Relaxed structures: Fm-3m Pt(111) on I4/mcm Pt3Ge(101)

4 cells of Pt(111) on 1 of Pt3Ge(101), with [1-10] along [010]; the film is strained by +0.7% and −0.8% in the plane and +0.3% along its normal. The learned potential PET-MAD placed the film on the substrate, for up to three pairs of terminations. DFT then relaxed up to 6 Å on each side of the interface, with the rest of the substrate held and the rest of the film rigid, and the same atoms of each slab alone.

The interface (Ge6Pt42), relaxed in r2SCAN+rVV10:
48
Lattice="5.5188 0 0 2.7594 4.8511 0 0 0 38.4" pbc="T T F"
Ge 5.639 3.516 6.563
Pt 1.71 0.767 6.693
Pt 4.367 1.437 6.939
Pt 2.572 3.594 6.87
Pt 6.441 2.44 8.787
Ge 5.339 0.242 8.905
Pt 2.816 0.325 9.159
Pt 3.8 2.965 9.338
Pt 7.24 4.014 11.052
Ge 2.759 1.783 11.317
Pt 5.519 1.783 11.317
Pt 4.46 4.391 11.582
Pt 3.818 0.744 13.323
Pt 2.797 3.349 13.571
Ge 5.481 3.363 13.612
Pt 1.028 1.133 13.85
Pt 4.464 2.218 15.609
Pt 2.694 0.011 15.772
Ge 0.123 0.062 15.976
Pt 1.784 2.706 16.087
Pt 5.673 1.593 18.047
Pt 3.923 3.751 17.961
Pt 6.61 4.377 18.196
Ge 2.623 1.663 18.387
Pt 1.239 0.9 20.447
Pt 5.35 3.338 20.433
Pt 2.59 3.354 20.388
Pt 4.011 0.941 20.484
Pt 2.607 0.113 22.73
Pt 3.989 2.542 22.72
Pt 6.752 2.547 22.717
Pt 5.375 0.109 22.755
Pt 2.6 1.715 24.981
Pt 5.359 1.718 25
Pt 3.98 4.137 25.003
Pt 6.736 4.137 24.997
Pt 1.203 0.889 27.246
Pt 3.962 0.889 27.246
Pt 2.582 3.315 27.246
Pt 5.342 3.315 27.246
Pt 2.583 0.078 29.5
Pt 5.343 0.078 29.5
Pt 3.963 2.503 29.5
Pt 6.722 2.503 29.5
Pt 2.584 1.697 31.794
Pt 5.344 1.697 31.794
Pt 3.964 4.122 31.794
Pt 6.723 4.122 31.794

The strained slab of Fm-3m Pt(111) alone (Pt24), relaxed in r2SCAN+rVV10:
24
Lattice="5.5188 0 0 2.7594 4.8511 0 0 0 25.6" pbc="T T F"
Pt 1.312 0.957 7.136
Pt 4.071 0.957 7.136
Pt 2.692 3.382 7.136
Pt 5.451 3.382 7.136
Pt 2.671 0.123 9.43
Pt 5.43 0.124 9.43
Pt 4.05 2.549 9.43
Pt 6.81 2.549 9.43
Pt 2.619 1.705 11.683
Pt 5.379 1.705 11.683
Pt 3.999 4.13 11.683
Pt 6.758 4.13 11.683
Pt 1.228 0.888 13.927
Pt 3.988 0.888 13.927
Pt 2.608 3.313 13.927
Pt 5.367 3.313 13.927
Pt 2.609 0.077 16.182
Pt 5.368 0.077 16.182
Pt 3.989 2.502 16.182
Pt 6.748 2.502 16.182
Pt 2.61 1.696 18.476
Pt 5.369 1.696 18.476
Pt 3.989 4.121 18.476
Pt 6.749 4.121 18.476
